Relaxed crystal structures

CsAgBi2O4 (C2/m), relaxed in r2SCAN:
{"group": "C2/m", "cell": {"a": 15.478, "b": 3.544, "c": 6.857, "beta": 104.55}, "sites": [["Cs", "2a", 0, 0, 0], ["Ag", "2d", 0, 0.5, 0.5], ["Bi", "4i", 0.2016, 0, 0.7785], ["O", "4i", 0.2012, 0, 0.0845], ["O", "4i", 0.3975, 0, 0.2468]]}

LiMgPdBi (F-43m), relaxed in r2SCAN:
{"group": "F-43m", "cell": {"a": 6.669}, "sites": [["Bi", "4a", 0, 0, 0], ["Mg", "4b", 0.5, 0.5, 0.5], ["Pd", "4c", 0.25, 0.25, 0.25], ["Li", "4d", 0.75, 0.75, 0.75]]}

AgBiSe2 (R-3m), relaxed in r2SCAN:
{"group": "R-3m", "cell": {"a": 4.171, "c": 19.794}, "sites": [["Ag", "3a", 0, 0, 0], ["Bi", "3b", 0, 0, 0.5], ["Se", "6c", 0, 0, 0.2538]]}

AgBiOS (P4/nmm), relaxed in r2SCAN:
{"group": "P4/nmm", "origin": 2, "cell": {"a": 3.941, "c": 9.201}, "sites": [["Bi", "2c", 0.25, 0.25, 0.1352], ["Ag", "2b", 0.75, 0.25, 0.5], ["O", "2a", 0.75, 0.25, 0], ["S", "2c", 0.25, 0.25, 0.6985]]}

AgBiTe2 (R-3m), relaxed in r2SCAN:
{"group": "R-3m", "cell": {"a": 4.412, "c": 21.109}, "sites": [["Ag", "3a", 0, 0, 0], ["Bi", "3b", 0, 0, 0.5], ["Te", "6c", 0, 0, 0.2553]]}
